Relaxed surfaces of Mg8Bi2Te5 (I-4m2)

Miller indices refer to the conventional cell with roughly a = 4.6 Å, c = 45.3 Å. A slab's termination, or an adsorbate's site, needn't be the most stable one. Unless it was free, the lattice is the bulk crystal's, which may come from another functional.

A (101) slab (6 Bi, 24 Mg and 15 Te atoms), relaxed in r2SCAN+rVV10 with the first 17 atoms held:
45
Lattice="4.6415 0 0 -2.3207 22.7423 0 0 0 27.9561" pbc="T T F"
Mg 0 22.032 11.492
Mg 2.321 2.757 11.847
Te 0 4.312 12.007
Mg 2.321 8.985 12.486
Te 0 10.542 12.646
Mg 2.321 15.214 13.125
Te 0 16.773 13.285
Mg 2.321 21.795 13.8
Bi 2.321 0.799 13.979
Mg 0 5.634 14.475
Te 2.321 7.191 14.635
Mg 0 11.863 15.114
Te 2.321 13.419 15.274
Mg 0 18.09 15.753
Bi 2.321 19.812 15.93
Mg 0 21.558 16.109
Mg 2.321 2.284 16.465
Te 0 4.963 7.3
Mg 2.321 3.649 7.895
Te 0 11.163 7.913
Mg 2.321 9.839 8.448
Te 0 17.387 8.564
Mg 2.321 16.07 9.107
Bi 2.321 1.228 9.301
Mg 2.321 22.457 9.274
Mg 0 6.083 9.815
Te 2.321 7.629 10.072
Mg 0 12.295 10.436
Te 2.321 13.841 10.708
Mg 0 18.537 11.083
Bi 2.321 20.3 11.201
Te 0 3.828 16.588
Mg 2.321 8.468 17.142
Te 0 10.034 17.207
Mg 2.321 14.7 17.795
Te 0 16.291 17.879
Mg 2.321 21.382 18.439
Bi 2.321 0.407 18.615
Mg 0 5.693 18.594
Mg 0 11.879 19.234
Te 2.321 6.866 19.402
Mg 0 18.291 19.744
Te 2.321 13.067 20.025
Mg 0 21.253 20.624
Bi 2.321 19.538 20.99

A (1 1 14) slab (10 Bi, 40 Mg and 25 Te atoms), relaxed in r2SCAN+rVV10:
75
Lattice="6.5641 0 0 0 32.2435 0 0 0 24.0333" pbc="T T F"
Bi 4.749 20.634 6.87
Te 4.802 10.974 7.187
Bi 5.292 15.976 7.151
Te 4.846 1.945 7.338
Te 4.846 6.48 7.35
Te 4.837 25.132 7.313
Te 4.839 29.664 7.331
Mg 3.498 18.186 7.456
Mg 6.524 18.638 7.824
Mg 6.168 4.207 8.037
Mg 6.173 8.759 7.99
Mg 5.971 13.289 7.963
Mg 6.145 22.834 7.955
Mg 6.165 27.393 8.007
Mg 6.177 31.922 8.018
Mg 3.355 11.007 9.546
Bi 1.839 13.494 9.521
Mg 3.566 20.738 9.545
Mg 3.569 15.845 9.579
Mg 3.352 25.122 9.643
Mg 3.386 1.932 9.684
Mg 3.367 6.467 9.685
Mg 0.24 15.959 9.668
Te 1.702 22.85 9.724
Mg 3.37 29.658 9.673
Te 1.734 4.196 9.771
Te 1.716 8.746 9.76
Te 1.717 27.396 9.759
Te 1.72 31.923 9.779
Bi 1.947 18.309 9.861
Bi 5.077 11.16 11.93
Te 4.953 1.932 12.041
Mg 0.102 4.162 12.03
Te 4.973 6.399 12.022
Mg 0.021 8.666 11.984
Mg 0.209 13.535 12.017
Mg 3.386 13.535 12.017
Mg 0.021 18.405 12.049
Te 4.973 20.671 12.011
Mg 0.102 22.909 12.004
Te 4.953 25.138 11.992
Mg 0.063 27.397 12.006
Te 4.958 29.657 12.017
Mg 0.063 31.917 12.028
Bi 5.077 15.911 12.104
Bi 1.947 8.761 14.172
Te 1.702 4.22 14.31
Te 1.716 18.324 14.273
Mg 3.367 20.603 14.348
Te 1.734 22.875 14.263
Mg 3.386 25.139 14.349
Te 1.72 27.391 14.254
Te 1.717 31.918 14.274
Mg 3.352 1.948 14.39
Mg 0.24 11.112 14.366
Mg 3.37 29.656 14.36
Mg 3.566 6.332 14.489
Mg 3.569 11.225 14.454
Bi 1.839 13.576 14.512
Mg 3.355 16.064 14.487
Mg 6.173 18.311 16.043
Mg 6.168 22.863 15.997
Mg 6.177 27.392 16.015
Mg 6.165 31.921 16.026
Mg 6.145 4.236 16.078
Mg 5.971 13.782 16.07
Mg 6.524 8.432 16.21
Mg 3.498 8.885 16.577
Te 4.837 1.938 16.72
Te 4.846 20.59 16.683
Te 4.846 25.126 16.695
Te 4.839 29.65 16.702
Te 4.802 16.096 16.846
Bi 5.292 11.094 16.883
Bi 4.749 6.437 17.163

A (101) slab (6 Bi, 24 Mg and 15 Te atoms), relaxed in r2SCAN+rVV10 with the first 15 atoms held:
45
Lattice="4.6415 0 0 -2.3207 22.7423 0 0 0 27.7966" pbc="T T F"
Mg 2.321 22.269 11.847
Bi 2.321 1.272 12.026
Mg 0 6.108 12.522
Te 2.321 7.665 12.682
Mg 0 12.336 13.161
Te 2.321 13.893 13.321
Mg 0 18.564 13.8
Bi 2.321 20.286 13.977
Mg 0 22.032 14.156
Mg 2.321 2.757 14.512
Te 0 4.312 14.671
Mg 2.321 8.985 15.15
Te 0 10.542 15.31
Mg 2.321 15.214 15.789
Te 0 16.773 15.949
Bi 2.321 1.939 7.182
Mg 0 0.45 7.287
Te 2.321 8.275 7.953
Mg 0 6.953 8.508
Te 2.321 14.498 8.583
Mg 0 13.167 9.116
Bi 2.321 20.853 9.095
Mg 2.321 0.025 9.383
Mg 2.321 3.207 9.741
Mg 0 19.462 9.921
Te 0 4.737 10.118
Mg 2.321 9.411 10.472
Te 0 10.962 10.743
Mg 2.321 15.619 11.105
Te 0 17.177 11.392
Mg 2.321 21.629 16.599
Bi 2.321 0.702 16.673
Mg 0 5.609 17.175
Te 2.321 7.164 17.245
Mg 0 11.815 17.828
Te 2.321 13.374 17.865
Mg 2.321 2.83 18.524
Mg 0 18.125 18.454
Mg 0 21.439 18.752
Bi 2.321 19.896 19.027
Mg 2.321 9.011 19.279
Te 0 3.965 19.396
Mg 2.321 15.261 19.867
Te 0 10.191 20.068
Te 0 16.43 20.648

A (100) slab (10 Bi, 40 Mg and 25 Te atoms), relaxed in r2SCAN+rVV10:
75
Lattice="4.6415 0 0 0 45.2472 0 0 0 23.743" pbc="T T F"
Bi 2.321 20.964 6.72
Bi 2.321 1.759 6.954
Te 2.321 8.255 7.097
Te 2.321 14.46 7.074
Mg 0 22.668 7.078
Te 2.321 27.667 7.136
Te 2.321 33.968 7.134
Te 2.321 40.27 7.111
Mg 0 0.15 7.277
Mg 0 13.166 7.735
Mg 0 6.962 7.77
Mg 0 19.572 7.816
Mg 0 26.44 7.837
Mg 0 32.735 7.809
Mg 0 39.048 7.797
Mg 2.321 0.058 9.408
Mg 2.321 3.299 9.382
Mg 2.321 22.374 9.398
Bi 0 43.457 9.446
Mg 2.321 9.579 9.511
Mg 2.321 15.835 9.454
Te 0 17.452 9.536
Bi 0 24.156 9.536
Mg 2.321 29.106 9.512
Mg 2.321 35.429 9.501
Mg 2.321 41.724 9.487
Te 0 4.905 9.562
Te 0 11.184 9.609
Te 0 30.647 9.615
Te 0 36.97 9.611
Bi 2.321 1.711 11.871
Mg 0 6.443 11.871
Te 2.321 8.066 11.871
Mg 0 12.78 11.871
Te 2.321 14.403 11.871
Mg 0 18.937 11.871
Bi 2.321 20.709 11.871
Mg 0 22.453 11.871
Mg 0 25.948 11.871
Te 2.321 27.512 11.871
Mg 0 32.3 11.871
Te 2.321 33.859 11.871
Mg 0 38.621 11.871
Te 2.321 40.186 11.871
Mg 0 45.112 11.871
Te 0 11.184 14.134
Te 0 30.647 14.128
Te 0 36.97 14.132
Te 0 4.905 14.181
Mg 2.321 9.579 14.232
Te 0 17.452 14.207
Bi 0 24.156 14.207
Mg 2.321 29.106 14.231
Mg 2.321 35.429 14.242
Mg 2.321 0.058 14.334
Mg 2.321 15.835 14.289
Mg 2.321 22.374 14.345
Mg 2.321 41.724 14.256
Bi 0 43.457 14.297
Mg 2.321 3.299 14.361
Mg 0 19.572 15.927
Mg 0 26.44 15.906
Mg 0 32.735 15.934
Mg 0 39.048 15.946
Mg 0 6.962 15.973
Mg 0 13.166 16.007
Mg 0 0.15 16.466
Te 2.321 8.255 16.646
Te 2.321 27.667 16.607
Te 2.321 33.968 16.609
Te 2.321 40.27 16.632
Te 2.321 14.46 16.669
Mg 0 22.668 16.665
Bi 2.321 1.759 16.789
Bi 2.321 20.964 17.023

A (103) slab (6 Bi, 24 Mg and 15 Te atoms), relaxed in r2SCAN+rVV10 with the first 17 atoms held:
45
Lattice="4.6415 0 0 -2.3207 23.6706 0 0 0 27.4763" pbc="T T F"
Te 0 14.75 11.374
Mg 0 23.589 11.666
Te 0 1.412 12.126
Mg 0 9.577 12.21
Te 2.321 11.073 12.671
Mg 2.321 19.575 12.859
Bi 0 21.253 13.375
Mg 2.321 5.902 13.508
Te 0 7.398 13.968
Mg 0 15.561 14.052
Bi 2.321 17.215 14.561
Mg 0 2.228 14.805
Mg 0 18.892 15.077
Te 2.321 3.724 15.265
Mg 2.321 11.887 15.349
Te 0 13.384 15.81
Mg 0 22.224 16.102
Te 0 3.099 7.557
Mg 2.321 1.697 7.866
Te 2.321 12.711 8.17
Mg 0 11.383 8.479
Mg 2.321 21.279 8.479
Bi 0 22.727 8.777
Te 0 8.775 9.415
Mg 2.321 7.36 9.714
Bi 2.321 18.723 9.798
Mg 0 3.497 10.298
Mg 0 20.516 10.647
Mg 0 17.381 10.826
Te 2.321 4.963 10.862
Mg 2.321 13.275 10.915
Te 0 0.016 16.444
Mg 0 8.096 16.77
Te 2.321 9.666 16.963
Mg 2.321 18.25 17.362
Bi 0 19.935 17.788
Mg 2.321 4.669 18.062
Te 0 6.082 18.529
Mg 0 14.295 18.55
Mg 0 1.555 18.768
Mg 2.321 11.133 19.306
Bi 2.321 15.956 19.291
Mg 0 17.534 19.333
Te 2.321 2.448 19.782
Te 0 12.145 20.289
